Relaxed point defects in RuBiS (Pbca)

Each is one defect in a periodic cell, named by the atoms that it adds and removes. Nearby atoms may have rearranged, and its site needn't be the most stable one. Unless it was free, the lattice is the bulk crystal's, which may come from another functional.

One interstitial Ru atom (Bi32Ru33S32, charge -2), loosely relaxed in r2SCAN:
97
Lattice="0 0 -12.5799 11.8571 0 -6.2899 0 -12.5231 -6.2899" pbc="T T T"
Ru 10.677 -9.29 -22.724
Bi 9.742 -11.767 -22.021
S 6.95 -11.539 -20.758
S 11.057 -8.55 -20.528
Ru 7.117 -9.435 -19.628
Ru 10.688 -6.378 -19.597
Bi 3.545 -11.651 -18.939
Bi 9.724 -10.202 -18.865
Bi 8.069 -7.029 -18.884
Bi 9.728 -3.926 -18.887
Ru 6.078 -11.854 -18.768
Ru 1.133 -12.416 -18.141
Ru 4.746 -9.216 -18.109
S 6.708 -10.206 -17.365
S 11.064 -7.119 -17.392
S 6.736 -3.986 -17.408
S 11.055 -0.888 -17.4
S 0.778 -10.259 -17.179
S 5.128 -7.108 -17.184
Ru 7.112 -6.135 -16.451
Ru 10.674 -3.027 -16.456
Ru 7.184 -12.424 -16.359
Ru 10.708 -9.271 -16.45
Bi 8.055 -2.33 -15.752
Bi 9.74 -11.723 -15.742
Bi 3.794 -10.201 -15.695
Bi 8.096 -8.581 -15.731
Bi 2.132 -7.054 -15.697
Bi 9.73 -5.475 -15.731
Bi 3.814 -3.915 -15.688
Ru 1.179 -9.509 -14.99
Ru 4.759 -6.387 -14.98
Ru 4.721 -0.132 -14.979
S 6.735 -5.415 -14.264
S 11.063 -2.286 -14.25
S 6.724 -11.677 -14.234
S 11.058 -8.545 -14.248
S 0.809 -11.68 -14.044
S 5.123 -8.542 -14.047
S 0.807 -5.413 -14.036
S 5.142 -2.277 -14.031
Ru 7.104 -9.502 -13.321
Ru 10.688 -6.391 -13.3
Ru 7.112 -3.307 -13.323
Ru 10.708 -0.129 -13.297
Bi 9.719 -10.193 -12.584
Bi 2.132 -8.609 -12.556
Bi 8.056 -7.061 -12.607
Bi 3.805 -5.486 -12.558
Bi 9.742 -3.948 -12.584
Bi 3.809 -11.74 -12.548
Bi 2.146 -2.353 -12.547
Bi 8.157 -0.931 -12.517
Ru 1.195 -12.415 -11.837
Ru 4.757 -9.276 -11.84
Ru 1.182 -6.151 -11.837
Ru 4.768 -3.057 -11.838
S 6.739 -10.25 -11.152
S 11.064 -7.128 -11.105
S 6.74 -4.026 -11.122
S 11.094 -0.868 -11.089
S 0.806 -10.254 -10.902
S 5.122 -7.129 -10.894
S 0.798 -3.994 -10.893
S 5.156 -0.87 -10.938
Ru 7.099 -12.406 -10.286
Ru 7.101 -6.154 -10.176
Ru 10.7 -3.037 -10.155
Bi 8.07 -8.592 -9.474
Bi 8.078 -2.359 -9.454
Bi 3.805 -10.182 -9.407
Bi 2.133 -7.052 -9.408
Bi 9.736 -5.487 -9.446
Bi 3.801 -3.91 -9.411
Bi 2.143 -0.801 -9.419
Ru 1.175 -9.509 -8.694
Ru 4.753 -6.376 -8.698
Ru 1.168 -3.255 -8.7
Ru 4.73 -0.121 -8.635
S 6.732 -5.399 -7.978
S 11.063 -2.281 -7.965
S 0.748 -11.67 -7.775
S 0.799 -5.412 -7.752
S 5.115 -8.505 -7.749
S 5.12 -2.267 -7.745
Ru 7.097 -3.261 -7.035
Ru 10.664 -0.129 -7.028
Bi 2.108 -8.591 -6.268
Bi 3.806 -5.464 -6.266
Bi 2.135 -2.346 -6.273
Bi 8.053 -0.805 -6.336
Ru 1.182 -6.147 -5.547
Ru 4.755 -3.02 -5.543
S 0.82 -3.992 -4.6
S 5.113 -0.852 -4.595
Bi 2.139 -0.799 -3.117
Ru 1.188 -3.254 -2.402

One interstitial Ru atom (Bi32Ru33S32, charge -4), loosely relaxed in r2SCAN:
97
Lattice="0 0 -12.5799 11.8571 0 -6.2899 0 -12.5231 -6.2899" pbc="T T T"
Ru 10.678 -9.279 -22.727
Bi 9.735 -11.754 -22.023
S 6.916 -11.57 -20.746
S 11.053 -8.562 -20.522
Ru 7.116 -9.449 -19.635
Ru 10.682 -6.393 -19.601
Bi 3.513 -11.591 -18.986
Bi 9.712 -10.222 -18.855
Bi 8.076 -7.047 -18.884
Bi 9.725 -3.94 -18.883
Ru 6.037 -11.849 -18.748
Ru 1.127 -12.418 -18.135
Ru 4.768 -9.197 -18.088
S 6.711 -10.209 -17.355
S 11.075 -7.112 -17.391
S 6.74 -3.978 -17.403
S 11.05 -0.88 -17.402
S 0.781 -10.245 -17.184
S 5.147 -7.09 -17.187
Ru 10.708 -9.261 -16.453
Ru 10.678 -3.023 -16.459
Ru 7.177 -12.413 -16.35
Ru 7.133 -6.119 -16.45
Bi 9.727 -11.71 -15.741
Bi 3.784 -10.218 -15.703
Bi 8.104 -8.568 -15.727
Bi 2.142 -7.077 -15.704
Bi 9.738 -5.466 -15.73
Bi 3.814 -3.927 -15.694
Bi 8.066 -2.322 -15.748
Ru 1.173 -9.525 -14.978
Ru 4.75 -6.396 -14.978
Ru 4.738 -0.153 -14.972
S 6.732 -5.428 -14.259
S 6.724 -11.68 -14.223
S 11.06 -8.556 -14.241
S 11.067 -2.296 -14.248
S 0.786 -11.691 -14.053
S 5.124 -8.549 -14.046
S 0.808 -5.427 -14.043
S 5.149 -2.284 -14.036
Ru 7.109 -9.511 -13.319
Ru 10.69 -6.394 -13.306
Ru 7.116 -3.315 -13.325
Ru 10.689 -0.145 -13.302
Bi 3.796 -11.716 -12.555
Bi 9.711 -10.212 -12.575
Bi 2.144 -8.592 -12.562
Bi 8.064 -7.071 -12.601
Bi 3.806 -5.477 -12.559
Bi 9.738 -3.956 -12.581
Bi 2.16 -2.326 -12.56
Bi 8.132 -0.927 -12.518
Ru 1.197 -12.402 -11.835
Ru 4.76 -9.258 -11.831
Ru 1.187 -6.14 -11.834
Ru 4.771 -3.056 -11.836
S 6.736 -10.248 -11.148
S 11.07 -7.112 -11.097
S 6.741 -4.016 -11.116
S 11.092 -0.857 -11.088
S 0.806 -10.248 -10.904
S 5.137 -7.115 -10.898
S 0.805 -3.985 -10.901
S 5.124 -0.865 -10.921
Ru 7.105 -12.405 -10.301
Ru 7.114 -6.142 -10.18
Ru 10.698 -3.03 -10.16
Bi 8.075 -8.584 -9.465
Bi 8.084 -2.35 -9.452
Bi 3.796 -10.203 -9.42
Bi 2.143 -7.071 -9.417
Bi 9.735 -5.475 -9.445
Bi 3.8 -3.922 -9.415
Bi 2.137 -0.804 -9.423
Ru 1.174 -9.525 -8.688
Ru 4.743 -6.385 -8.689
Ru 1.176 -3.263 -8.702
Ru 4.744 -0.132 -8.631
S 6.729 -5.41 -7.972
S 11.069 -2.296 -7.961
S 0.731 -11.688 -7.788
S 5.128 -2.271 -7.75
S 5.114 -8.512 -7.745
S 0.808 -5.419 -7.749
Ru 7.101 -3.268 -7.038
Ru 10.656 -0.149 -7.032
Bi 2.132 -8.562 -6.278
Bi 3.806 -5.454 -6.262
Bi 2.145 -2.331 -6.28
Bi 8.058 -0.817 -6.332
Ru 1.178 -6.127 -5.542
Ru 4.761 -3.013 -5.545
S 0.82 -3.98 -4.606
S 5.11 -0.843 -4.6
Bi 2.141 -0.812 -3.121
Ru 1.195 -3.264 -2.404

One interstitial Ru atom (Bi32Ru33S32, charge +1, atomic moments summing to 0.9 μB), loosely relaxed in r2SCAN:
97
Lattice="0 0 -12.5799 11.8571 0 -6.2899 0 -12.5231 -6.2899" pbc="T T T"
Ru 10.679 -9.283 -22.736
Bi 9.745 -11.75 -22.025
S 6.743 -11.495 -20.769
S 11.062 -8.542 -20.54
Ru 7.109 -9.487 -19.615
Ru 10.692 -6.385 -19.6
Bi 3.487 -11.602 -18.984
Bi 9.741 -10.195 -18.882
Bi 8.072 -7.032 -18.891
Bi 9.734 -3.93 -18.88
Ru 6.003 -11.857 -18.733
Ru 1.12 -12.419 -18.127
Ru 4.755 -9.248 -18.117
S 11.065 -7.122 -17.396
S 6.732 -3.995 -17.405
S 11.026 -0.884 -17.398
S 6.746 -10.191 -17.35
S 0.777 -10.257 -17.179
S 5.122 -7.117 -17.182
Ru 10.699 -9.276 -16.453
Ru 7.11 -6.146 -16.46
Ru 10.684 -3.028 -16.449
Ru 7.169 -12.444 -16.342
Bi 9.757 -11.738 -15.746
Bi 3.796 -10.182 -15.697
Bi 8.108 -8.564 -15.708
Bi 2.135 -7.051 -15.694
Bi 9.74 -5.479 -15.734
Bi 3.813 -3.918 -15.69
Bi 8.055 -2.359 -15.745
Ru 1.177 -9.513 -14.99
Ru 4.768 -6.386 -14.984
Ru 4.713 -0.094 -14.986
S 11.059 -8.539 -14.254
S 6.741 -5.411 -14.268
S 11.068 -2.285 -14.254
S 6.732 -11.657 -14.226
S 0.815 -11.674 -14.045
S 5.13 -8.535 -14.046
S 0.81 -5.411 -14.036
S 5.137 -2.276 -14.031
Ru 7.105 -9.499 -13.311
Ru 10.695 -6.386 -13.306
Ru 7.108 -3.301 -13.314
Ru 10.705 -0.127 -13.309
Bi 3.817 -11.74 -12.568
Bi 9.726 -10.187 -12.594
Bi 2.133 -8.605 -12.562
Bi 8.061 -7.048 -12.601
Bi 3.804 -5.488 -12.56
Bi 9.754 -3.942 -12.586
Bi 2.132 -2.359 -12.545
Bi 8.155 -0.921 -12.529
Ru 1.195 -12.411 -11.845
Ru 4.764 -9.28 -11.845
Ru 1.179 -6.152 -11.837
Ru 4.779 -3.038 -11.83
S 6.752 -10.243 -11.141
S 11.063 -7.123 -11.106
S 6.752 -4.037 -11.118
S 11.097 -0.87 -11.101
S 0.808 -10.251 -10.906
S 5.123 -7.127 -10.892
S 0.802 -4 -10.891
S 5.288 -0.965 -10.882
Ru 7.117 -12.413 -10.217
Ru 7.1 -6.155 -10.166
Ru 10.708 -3.036 -10.155
Bi 8.078 -8.588 -9.47
Bi 3.787 -10.15 -9.44
Bi 2.13 -7.045 -9.41
Bi 9.742 -5.488 -9.446
Bi 3.805 -3.921 -9.408
Bi 8.098 -2.391 -9.437
Bi 2.135 -0.798 -9.424
Ru 1.171 -9.509 -8.7
Ru 4.76 -6.384 -8.691
Ru 1.181 -3.254 -8.698
Ru 4.757 -0.116 -8.72
S 6.736 -5.403 -7.972
S 11.062 -2.288 -7.96
S 0.734 -11.675 -7.781
S 5.121 -2.275 -7.753
S 5.113 -8.507 -7.746
S 0.808 -5.406 -7.747
Ru 7.096 -3.263 -7.025
Ru 10.664 -0.132 -7.023
Bi 2.096 -8.583 -6.268
Bi 3.808 -5.464 -6.265
Bi 2.134 -2.349 -6.268
Bi 8.052 -0.809 -6.322
Ru 1.184 -6.142 -5.543
Ru 4.76 -3.014 -5.544
S 0.822 -3.995 -4.598
S 5.122 -0.861 -4.604
Bi 2.121 -0.8 -3.128
Ru 1.19 -3.254 -2.399

One interstitial Ru atom (Bi32Ru33S32, charge -1, atomic moments summing to 0.9 μB), loosely relaxed in r2SCAN:
97
Lattice="0 0 -12.5799 11.8571 0 -6.2899 0 -12.5231 -6.2899" pbc="T T T"
Ru 10.678 -9.289 -22.726
Bi 9.742 -11.762 -22.03
S 6.9 -11.607 -20.702
S 11.057 -8.55 -20.532
Ru 7.1 -9.49 -19.601
Ru 10.691 -6.384 -19.599
Bi 3.465 -11.557 -19.031
Bi 9.729 -10.205 -18.866
Bi 8.068 -7.039 -18.883
Bi 9.732 -3.931 -18.885
Ru 5.95 -11.84 -18.695
Ru 1.12 -12.421 -18.134
Ru 4.775 -9.189 -18.096
S 11.067 -7.12 -17.392
S 6.734 -3.989 -17.406
S 11.039 -0.892 -17.401
S 6.727 -10.189 -17.35
S 0.776 -10.257 -17.182
S 5.126 -7.092 -17.18
Ru 7.115 -6.136 -16.45
Ru 10.682 -3.032 -16.456
Ru 10.702 -9.271 -16.449
Ru 7.171 -12.453 -16.33
Bi 8.058 -2.34 -15.757
Bi 9.746 -11.733 -15.744
Bi 3.797 -10.195 -15.719
Bi 8.104 -8.57 -15.715
Bi 2.135 -7.051 -15.696
Bi 9.738 -5.478 -15.732
Bi 3.816 -3.911 -15.689
Ru 1.18 -9.509 -14.991
Ru 4.764 -6.378 -14.977
Ru 4.729 -0.134 -14.99
S 6.74 -5.408 -14.261
S 11.067 -2.28 -14.258
S 6.729 -11.66 -14.222
S 11.058 -8.541 -14.248
S 5.124 -8.539 -14.05
S 0.815 -11.673 -14.046
S 0.809 -5.409 -14.037
S 5.141 -2.272 -14.034
Ru 7.107 -9.496 -13.312
Ru 10.693 -6.384 -13.301
Ru 7.116 -3.295 -13.32
Ru 10.71 -0.121 -13.309
Bi 3.808 -11.738 -12.565
Bi 9.719 -10.191 -12.585
Bi 2.134 -8.61 -12.559
Bi 8.063 -7.053 -12.601
Bi 3.803 -5.482 -12.558
Bi 9.749 -3.937 -12.589
Bi 2.152 -2.338 -12.549
Bi 8.133 -0.898 -12.535
Ru 1.192 -12.414 -11.842
Ru 4.762 -9.273 -11.848
Ru 1.182 -6.153 -11.84
Ru 4.782 -3.043 -11.828
S 6.737 -10.255 -11.14
S 11.066 -7.127 -11.105
S 6.754 -4.033 -11.121
S 11.091 -0.87 -11.099
S 0.804 -10.255 -10.903
S 5.127 -7.13 -10.897
S 0.806 -3.997 -10.899
S 5.257 -0.939 -10.889
Ru 7.102 -12.406 -10.269
Ru 7.106 -6.16 -10.169
Ru 10.706 -3.038 -10.156
Bi 8.062 -8.607 -9.463
Bi 3.798 -10.186 -9.431
Bi 2.137 -7.052 -9.412
Bi 9.741 -5.492 -9.448
Bi 3.803 -3.917 -9.411
Bi 8.094 -2.382 -9.438
Bi 2.141 -0.794 -9.431
Ru 1.171 -9.509 -8.698
Ru 4.761 -6.379 -8.703
Ru 1.179 -3.251 -8.704
Ru 4.751 -0.126 -8.697
S 6.738 -5.406 -7.972
S 11.062 -2.284 -7.963
S 0.717 -11.678 -7.788
S 0.808 -5.407 -7.751
S 5.124 -2.277 -7.754
S 5.112 -8.514 -7.746
Ru 7.1 -3.264 -7.03
Ru 10.65 -0.137 -7.023
Bi 2.112 -8.577 -6.271
Bi 3.808 -5.463 -6.272
Bi 2.135 -2.344 -6.274
Bi 8.048 -0.807 -6.324
Ru 4.757 -3.019 -5.55
Ru 1.181 -6.141 -5.545
S 0.822 -3.993 -4.6
S 5.117 -0.852 -4.604
Bi 2.136 -0.799 -3.121
Ru 1.19 -3.25 -2.402

One interstitial Ru atom (Bi32Ru33S32, charge -3, atomic moments summing to 0.9 μB), loosely relaxed in r2SCAN:
97
Lattice="0 0 -12.5799 11.8571 0 -6.2899 0 -12.5231 -6.2899" pbc="T T T"
Ru 10.677 -9.279 -22.728
Bi 9.736 -11.753 -22.026
S 6.901 -11.584 -20.724
S 11.054 -8.557 -20.527
Ru 7.108 -9.471 -19.622
Ru 10.689 -6.39 -19.6
Bi 3.475 -11.545 -19.033
Bi 9.716 -10.219 -18.859
Bi 8.075 -7.047 -18.88
Bi 9.729 -3.94 -18.881
Ru 5.98 -11.845 -18.721
Ru 1.122 -12.417 -18.129
Ru 4.779 -9.183 -18.086
S 6.717 -10.198 -17.352
S 11.073 -7.113 -17.389
S 6.739 -3.98 -17.4
S 11.042 -0.885 -17.403
S 0.778 -10.247 -17.185
S 5.142 -7.081 -17.185
Ru 10.703 -9.263 -16.453
Ru 10.683 -3.026 -16.457
Ru 7.129 -6.122 -16.447
Ru 7.169 -12.437 -16.335
Bi 9.732 -11.719 -15.74
Bi 3.784 -10.218 -15.718
Bi 8.104 -8.566 -15.719
Bi 2.141 -7.072 -15.704
Bi 9.738 -5.468 -15.73
Bi 3.816 -3.923 -15.693
Bi 8.067 -2.325 -15.749
Ru 1.174 -9.521 -14.983
Ru 4.752 -6.39 -14.976
Ru 4.733 -0.155 -14.982
S 6.733 -5.422 -14.257
S 11.07 -2.29 -14.251
S 6.723 -11.672 -14.217
S 11.056 -8.552 -14.243
S 5.121 -8.547 -14.052
S 0.8 -11.685 -14.049
S 0.812 -5.422 -14.04
S 5.148 -2.281 -14.038
Ru 7.106 -9.507 -13.316
Ru 10.692 -6.391 -13.306
Ru 7.118 -3.309 -13.323
Ru 10.699 -0.136 -13.309
Bi 3.797 -11.716 -12.563
Bi 9.71 -10.209 -12.577
Bi 2.142 -8.596 -12.564
Bi 8.066 -7.066 -12.601
Bi 3.805 -5.474 -12.557
Bi 9.742 -3.95 -12.584
Bi 2.165 -2.32 -12.559
Bi 8.127 -0.911 -12.527
Ru 1.195 -12.405 -11.836
Ru 4.764 -9.256 -11.839
Ru 1.186 -6.142 -11.833
Ru 4.779 -3.046 -11.829
S 6.734 -10.245 -11.139
S 11.071 -7.116 -11.1
S 6.749 -4.022 -11.117
S 11.09 -0.861 -11.094
S 0.803 -10.247 -10.905
S 5.138 -7.115 -10.901
S 0.81 -3.986 -10.902
S 5.205 -0.909 -10.895
Ru 7.104 -12.4 -10.286
Ru 7.116 -6.145 -10.177
Ru 10.703 -3.032 -10.159
Bi 8.073 -8.588 -9.462
Bi 3.788 -10.202 -9.435
Bi 2.143 -7.071 -9.417
Bi 9.741 -5.482 -9.446
Bi 3.801 -3.927 -9.415
Bi 8.092 -2.368 -9.439
Bi 2.139 -0.805 -9.429
Ru 1.168 -9.522 -8.691
Ru 4.749 -6.386 -8.696
Ru 1.18 -3.26 -8.701
Ru 4.745 -0.138 -8.664
S 6.733 -5.416 -7.97
S 11.067 -2.296 -7.959
S 0.716 -11.689 -7.789
S 0.811 -5.417 -7.751
S 5.127 -2.283 -7.754
S 5.11 -8.515 -7.745
Ru 7.101 -3.273 -7.033
Ru 10.648 -0.15 -7.03
Bi 2.129 -8.56 -6.279
Bi 3.807 -5.455 -6.268
Bi 2.144 -2.332 -6.278
Bi 8.052 -0.821 -6.325
Ru 1.179 -6.128 -5.542
Ru 4.761 -3.015 -5.547
S 0.822 -3.983 -4.603
S 5.113 -0.845 -4.604
Bi 2.141 -0.811 -3.12
Ru 1.195 -3.261 -2.402

One interstitial Ru atom (Bi32Ru33S32, charge +3, atomic moments summing to 0.9 μB), relaxed in r2SCAN:
97
Lattice="0 0 -12.5799 11.8571 0 -6.2899 0 -12.5231 -6.2899" pbc="T T T"
Ru 10.676 -9.293 -22.713
Bi 9.711 -11.745 -22.036
S 6.703 -11.667 -20.563
S 11.192 -8.448 -20.568
Ru 7.035 -9.506 -19.623
Ru 10.691 -6.378 -19.616
Bi 3.794 -11.737 -18.852
Bi 8.038 -7.042 -18.906
Bi 9.722 -3.922 -18.889
Bi 9.406 -10.301 -18.763
Ru 1.175 -12.423 -18.132
Ru 4.73 -9.272 -18.134
S 6.654 -10.255 -17.38
S 11.057 -7.117 -17.42
S 6.735 -4.003 -17.412
S 11.055 -0.865 -17.395
S 0.787 -10.256 -17.222
S 5.113 -7.123 -17.188
Ru 7.081 -12.409 -16.46
Ru 10.645 -9.342 -16.49
Ru 7.101 -6.153 -16.472
Ru 10.679 -3.021 -16.453
Bi 9.725 -5.488 -15.751
Bi 8.049 -2.358 -15.752
Bi 9.693 -11.792 -15.7
Bi 3.819 -10.188 -15.701
Bi 8.035 -8.614 -15.74
Bi 2.156 -6.998 -15.734
Bi 3.809 -3.921 -15.702
Ru 1.244 -9.453 -15.104
Ru 4.773 -6.384 -14.987
Ru 4.745 -0.127 -14.992
S 6.739 -11.675 -14.252
S 11.051 -8.545 -14.269
S 6.744 -5.404 -14.276
S 11.022 -2.295 -14.261
S 0.8 -11.809 -14.06
S 5.156 -8.541 -14.054
S 0.806 -5.377 -14.04
S 5.113 -2.279 -14.042
Ru 7.11 -9.521 -13.315
Ru 10.677 -6.393 -13.328
Ru 7.089 -3.265 -13.325
Ru 10.661 -0.147 -13.3
Ru 0.112 -10.111 -12.72
Bi 3.825 -11.746 -12.553
Bi 9.736 -10.19 -12.588
Bi 2.241 -8.466 -12.645
Bi 8.05 -7.059 -12.602
Bi 3.824 -5.454 -12.561
Bi 9.714 -3.945 -12.597
Bi 2.118 -2.362 -12.559
Bi 7.997 -0.82 -12.601
Ru 1.172 -12.422 -11.816
Ru 4.771 -9.281 -11.846
Ru 1.173 -6.107 -11.848
Ru 4.757 -3.01 -11.837
S 6.741 -10.262 -11.115
S 11.041 -7.121 -11.121
S 6.729 -4 -11.118
S 11.021 -0.921 -11.113
S 5.123 -7.131 -10.897
S 0.787 -3.989 -10.89
S 5.118 -0.866 -10.898
S 0.741 -10.474 -10.657
Ru 7.088 -12.415 -10.17
Ru 7.09 -6.148 -10.177
Ru 10.675 -3.028 -10.168
Bi 8.051 -8.608 -9.454
Bi 9.717 -5.489 -9.455
Bi 8.044 -2.363 -9.457
Bi 2.197 -0.856 -9.484
Bi 3.818 -10.186 -9.42
Bi 2.124 -7.036 -9.42
Bi 3.801 -3.927 -9.41
Ru 1.19 -9.522 -8.714
Ru 4.755 -6.388 -8.703
Ru 1.168 -3.243 -8.695
Ru 4.764 -0.13 -8.696
S 6.728 -5.399 -7.985
S 11.051 -2.285 -7.968
S 5.083 -8.522 -7.757
S 0.791 -5.409 -7.761
S 5.123 -2.278 -7.751
S 0.817 -11.693 -7.721
Ru 7.091 -3.259 -7.031
Ru 10.686 -0.124 -7.016
Bi 2.119 -8.591 -6.27
Bi 3.803 -5.477 -6.275
Bi 2.138 -2.388 -6.254
Bi 8.052 -0.805 -6.302
Ru 1.157 -6.142 -5.569
Ru 4.76 -3.019 -5.547
S 0.785 -4.004 -4.607
S 5.121 -0.878 -4.604
Bi 2.148 -0.831 -3.098
Ru 1.166 -3.258 -2.415

One interstitial S atom (Bi32Ru32S33, charge +2), loosely relaxed in r2SCAN:
97
Lattice="0 0 -12.5799 11.8571 0 -6.2899 0 -12.5231 -6.2899" pbc="T T T"
Ru 10.659 -9.288 -22.776
Bi 9.705 -11.752 -22.085
S 6.722 -11.669 -20.56
S 11.027 -8.545 -20.587
Ru 7.053 -9.477 -19.615
Ru 10.67 -6.389 -19.621
Bi 9.544 -10.217 -18.988
Bi 8.036 -7.029 -18.896
Bi 9.711 -3.928 -18.901
Bi 3.78 -11.745 -18.847
Ru 1.152 -12.441 -18.141
Ru 4.734 -9.266 -18.112
S 6.7 -10.256 -17.408
S 11.011 -7.096 -17.412
S 6.711 -3.992 -17.416
S 11.035 -0.885 -17.417
S 0.77 -10.278 -17.214
S 5.089 -7.119 -17.182
Ru 7.085 -12.412 -16.485
Ru 10.593 -9.286 -16.485
Ru 7.066 -6.146 -16.472
Ru 10.663 -3.034 -16.464
Bi 9.71 -11.745 -15.753
Bi 8.037 -2.353 -15.761
Bi 3.778 -10.198 -15.72
Bi 8.014 -8.604 -15.75
Bi 2.107 -7.032 -15.742
Bi 9.694 -5.476 -15.744
Bi 3.787 -3.934 -15.71
Ru 1.16 -9.51 -15.048
Ru 4.736 -6.389 -14.989
Ru 4.749 -0.128 -14.996
S 6.729 -11.671 -14.284
S 11.039 -8.54 -14.284
S 6.717 -5.41 -14.272
S 11.038 -2.291 -14.279
S 0.786 -11.731 -14.154
S 5.121 -8.544 -14.066
S 0.778 -5.411 -14.053
S 5.104 -2.285 -14.055
Ru 10.654 -0.147 -13.361
Ru 7.088 -9.516 -13.332
Ru 10.663 -6.382 -13.329
Ru 7.079 -3.257 -13.335
Bi 2.205 -8.49 -12.718
Bi 3.853 -11.739 -12.633
Bi 9.72 -10.186 -12.631
Bi 8.038 -7.054 -12.609
Bi 3.799 -5.464 -12.56
Bi 9.71 -3.929 -12.613
Bi 2.102 -2.374 -12.558
Bi 8.026 -0.817 -12.612
Ru 1.13 -12.372 -11.893
Ru 4.743 -3.017 -11.854
Ru 4.776 -9.255 -11.845
Ru 1.158 -6.161 -11.849
S 0.195 -10.103 -11.682
S 6.746 -10.259 -11.137
S 11.032 -7.124 -11.138
S 6.722 -3.992 -11.129
S 11.015 -0.881 -11.149
S 5.117 -7.113 -10.897
S 0.774 -4.012 -10.897
S 5.114 -0.874 -10.925
S 1.806 -10.58 -10.551
Ru 7.079 -12.411 -10.181
Ru 7.084 -6.138 -10.177
Ru 10.664 -3.028 -10.179
Bi 8.043 -8.599 -9.476
Bi 9.714 -5.484 -9.469
Bi 8.041 -2.349 -9.467
Bi 2.147 -0.834 -9.455
Bi 2.121 -7.09 -9.423
Bi 3.783 -3.924 -9.422
Bi 4.051 -10.107 -9.295
Ru 4.754 -6.363 -8.689
Ru 1.159 -3.258 -8.709
Ru 4.761 -0.137 -8.729
Ru 1.167 -9.571 -8.635
S 6.733 -5.38 -7.987
S 11.028 -2.291 -7.982
S 0.782 -5.425 -7.778
S 5.112 -2.278 -7.767
S 0.766 -11.704 -7.728
S 5.148 -8.402 -7.663
Ru 7.081 -3.246 -7.036
Ru 10.655 -0.142 -7.036
Bi 2.112 -8.612 -6.25
Bi 3.78 -5.46 -6.273
Bi 2.118 -2.362 -6.277
Bi 8.032 -0.794 -6.321
Ru 1.151 -6.146 -5.575
Ru 4.737 -3.007 -5.553
S 0.774 -4 -4.626
S 5.103 -0.86 -4.62
Bi 2.131 -0.855 -3.077
Ru 1.147 -3.266 -2.428

One interstitial S atom (Bi32Ru32S33, charge +4), loosely relaxed in r2SCAN:
97
Lattice="0 0 -12.5799 11.8571 0 -6.2899 0 -12.5231 -6.2899" pbc="T T T"
Ru 10.696 -9.255 -22.728
Bi 9.718 -11.716 -22.038
S 6.719 -11.649 -20.552
S 11.106 -8.464 -20.59
Ru 7.072 -9.496 -19.633
Ru 10.691 -6.374 -19.613
Bi 9.668 -9.957 -18.972
Bi 8.015 -7 -18.906
Bi 9.724 -3.912 -18.907
Bi 3.793 -11.722 -18.844
Ru 1.162 -12.394 -18.128
Ru 4.757 -9.259 -18.134
S 10.942 -11.946 -17.394
S 6.719 -10.241 -17.411
S 11.07 -7.088 -17.418
S 6.735 -3.988 -17.417
S 11.061 -0.858 -17.391
S 0.812 -10.244 -17.183
S 5.115 -7.117 -17.185
Ru 7.059 -12.4 -16.458
Ru 10.688 -9.213 -16.473
Ru 7.086 -6.117 -16.472
Ru 10.681 -3.014 -16.479
Bi 8.037 -8.555 -15.765
Bi 9.727 -5.469 -15.76
Bi 3.805 -10.17 -15.713
Bi 2.149 -7.035 -15.719
Bi 3.814 -3.909 -15.693
Bi 8.042 -2.348 -15.749
Bi 9.411 -11.512 -15.384
Ru 1.186 -9.494 -14.991
Ru 4.764 -6.374 -14.992
Ru 4.755 -0.11 -14.982
S 11.062 -8.508 -14.255
S 6.732 -5.39 -14.271
S 11.006 -2.302 -14.325
S 6.673 -11.679 -14.229
S 5.135 -8.529 -14.053
S 0.814 -11.621 -14.048
S 0.815 -5.393 -14.042
S 5.115 -2.26 -14.036
Ru 7.106 -9.52 -13.33
Ru 10.687 -6.378 -13.323
Ru 7.09 -3.243 -13.319
Ru 10.663 -0.147 -13.262
Bi 3.838 -11.742 -12.557
Bi 2.207 -8.516 -12.622
Bi 8.041 -7.051 -12.617
Bi 3.819 -5.448 -12.564
Bi 9.669 -3.987 -12.626
Bi 2.124 -2.332 -12.553
Bi 8.003 -0.783 -12.594
Bi 9.747 -10.138 -12.534
Ru 1.184 -6.116 -11.851
Ru 1.177 -12.384 -11.81
Ru 4.769 -9.266 -11.848
Ru 4.756 -2.997 -11.838
S 11.277 -1.468 -11.422
S 6.738 -10.256 -11.122
S 11.061 -7.117 -11.131
S 6.725 -3.984 -11.115
S 0.952 -10.056 -10.877
S 5.112 -7.119 -10.905
S 0.802 -3.978 -10.9
S 5.097 -0.858 -10.898
Ru 7.097 -12.404 -10.159
Ru 7.083 -6.138 -10.19
Ru 10.688 -3.126 -10.159
Bi 8.033 -8.597 -9.48
Bi 9.688 -5.536 -9.451
Bi 8.06 -2.344 -9.462
Bi 3.821 -10.161 -9.403
Bi 2.128 -7.013 -9.412
Bi 3.796 -3.91 -9.418
Bi 2.116 -0.773 -9.42
Ru 1.171 -9.474 -8.702
Ru 4.757 -6.372 -8.708
Ru 1.163 -3.217 -8.695
Ru 4.734 -0.123 -8.7
S 6.723 -5.376 -8.001
S 11.06 -2.272 -7.97
S 5.109 -8.505 -7.752
S 0.801 -5.393 -7.753
S 5.121 -2.272 -7.757
S 0.779 -11.655 -7.747
Ru 7.093 -3.245 -7.037
Ru 10.667 -0.11 -6.982
Bi 2.136 -8.6 -6.266
Bi 3.82 -5.478 -6.273
Bi 2.193 -2.408 -6.292
Bi 8.037 -0.815 -6.274
Ru 1.184 -6.153 -5.556
Ru 4.768 -3.002 -5.54
S 0.855 -4.077 -4.57
S 5.126 -0.868 -4.586
Bi 2.143 -0.776 -3.079
Ru 1.172 -3.257 -2.411
